Relaxed surfaces of YNiBi (F-43m)

Miller indices refer to the conventional cell with roughly a = 6.5 Å. A slab's termination, or an adsorbate's site, needn't be the most stable one. Unless it was free, the lattice is the bulk crystal's, which may come from another functional.

A (100) slab (10 Bi, 10 Ni and 10 Y atoms), relaxed in r2SCAN:
30
Lattice="6.4495 0 0 0 6.4495 0 0 0 31.4237" pbc="T T F"
Ni 1.612 4.837 8.139
Bi 3.271 0.047 9.169
Bi 6.403 3.178 9.169
Y 6.44 0.009 9.337
Y 3.234 3.215 9.337
Ni 1.612 1.612 10.905
Ni 4.837 4.837 10.905
Bi 6.442 0.007 12.506
Y 0.01 3.235 12.463
Bi 3.232 3.218 12.506
Y 3.215 6.439 12.463
Ni 4.837 1.612 14.094
Ni 1.612 4.837 14.098
Y 0.001 0 15.712
Bi 3.226 0 15.712
Y 3.224 3.225 15.712
Bi 6.448 3.225 15.712
Ni 1.612 1.612 17.325
Ni 4.837 4.837 17.33
Bi 3.232 3.232 18.918
Bi 6.442 6.442 18.918
Y 3.215 0.01 18.961
Y 0.01 3.215 18.961
Ni 4.837 1.612 20.519
Ni 1.612 4.837 20.519
Y 3.234 3.234 22.087
Y 6.44 6.44 22.087
Bi 6.403 3.272 22.254
Bi 3.271 6.402 22.254
Ni 1.612 1.612 23.285

A (100) slab (5 Bi, 5 Ni and 5 Y atoms), relaxed in r2SCAN with the first 6 atoms held:
15
Lattice="4.5605 0 0 0 4.5605 0 0 0 29.8113" pbc="T T F"
Y 0 0 12.487
Bi 2.28 2.28 12.487
Ni 0 2.28 14.099
Bi 0 0 15.712
Y 2.28 2.28 15.712
Ni 2.28 0 17.324
Ni 0 2.28 8.036
Bi 0 0 9.173
Y 2.28 2.28 9.324
Ni 2.28 0 10.913
Bi 2.28 2.28 18.916
Y 0 0 18.953
Ni 0 2.28 20.526
Y 2.28 2.28 22.084
Bi 0 0 22.223

A (110) slab (7 Bi, 7 Ni and 7 Y atoms), relaxed in r2SCAN:
21
Lattice="4.5605 0 0 0 6.4495 0 0 0 28.9814" pbc="T T F"
Bi 0 3.241 7.479
Y 0 0.033 7.728
Ni 2.28 1.644 7.865
Y 2.28 3.201 9.895
Ni 0 4.877 9.918
Bi 2.28 6.408 9.943
Ni 2.28 1.593 12.221
Bi 0 3.219 12.201
Y 0 6.447 12.215
Y 2.28 3.203 14.491
Ni 0 4.828 14.491
Bi 2.28 6.425 14.491
Ni 2.28 1.593 16.761
Bi 0 3.219 16.781
Y 0 6.447 16.766
Bi 2.28 6.408 19.039
Y 2.28 3.201 19.086
Ni 0 4.877 19.064
Ni 2.28 1.644 21.117
Y 0 0.033 21.253
Bi 0 3.241 21.502

A (210) slab (10 Bi, 10 Ni and 10 Y atoms), relaxed in r2SCAN with the first 12 atoms held:
30
Lattice="6.4495 0 0 -3.2247 7.2107 0 0 0 29.0004" pbc="T T F"
Y 0 1.442 11.976
Bi 3.225 1.442 11.976
Ni 1.612 6.49 12.698
Bi 0 4.326 13.419
Y 3.225 4.326 13.419
Ni 1.612 2.163 14.14
Bi 0 0 14.861
Y 3.225 0 14.861
Ni -1.612 5.048 15.582
Y 0 2.884 16.303
Bi 3.225 2.884 16.303
Ni 4.837 0.721 17.024
Bi -0.132 7.11 7.555
Y 6.315 0.105 7.83
Ni 1.573 5.135 8.582
Bi 0.03 2.941 9.024
Y 3.252 2.785 9.066
Ni 1.569 0.723 9.84
Bi 3.258 5.729 10.543
Y 0.006 5.78 10.534
Ni 4.81 3.586 11.24
Bi 0.034 5.8 17.724
Y 3.238 5.746 17.76
Ni 1.569 3.613 18.445
Y 3.207 1.52 19.158
Bi 0.015 1.372 19.295
Ni -1.665 6.407 19.695
Y -0.035 4.322 20.505
Bi 3.132 4.492 20.838
Ni 4.78 2.47 20.981

A (310) slab (11 Bi, 11 Ni and 11 Y atoms), relaxed in r2SCAN with the first 12 atoms held:
33
Lattice="6.4495 0 0 0 10.1975 0 0 0 26.5173" pbc="T T F"
Ni 4.837 4.079 11.729
Bi 0 9.178 11.729
Y 3.225 9.178 11.729
Y 0 2.04 12.749
Bi 3.225 2.04 12.749
Ni 1.612 7.138 12.749
Ni 4.837 0 13.769
Bi 0 5.099 13.769
Y 3.225 5.099 13.769
Ni 1.612 3.059 14.788
Y 0 8.158 14.788
Bi 3.225 8.158 14.788
Ni 4.728 1.732 8.055
Bi 3.105 9.951 8.485
Y 6.397 10.185 8.751
Ni 1.628 4.957 9.05
Bi 6.404 3.068 9.552
Y 3.187 2.967 9.745
Ni 4.776 8.267 9.882
Bi 3.28 6.152 10.611
Ni 1.545 0.988 10.725
Y 0.012 6.098 10.742
Bi 0.042 1.036 15.785
Y 3.243 1.022 15.82
Ni 4.833 6.117 15.805
Y 0.052 4.117 16.817
Ni 1.588 9.172 16.791
Bi 3.276 4.087 16.941
Ni 4.809 1.924 17.652
Y 3.248 7.205 17.804
Bi 0.015 7.09 17.883
Y 6.295 10.05 18.692
Bi 3.083 0.077 18.942
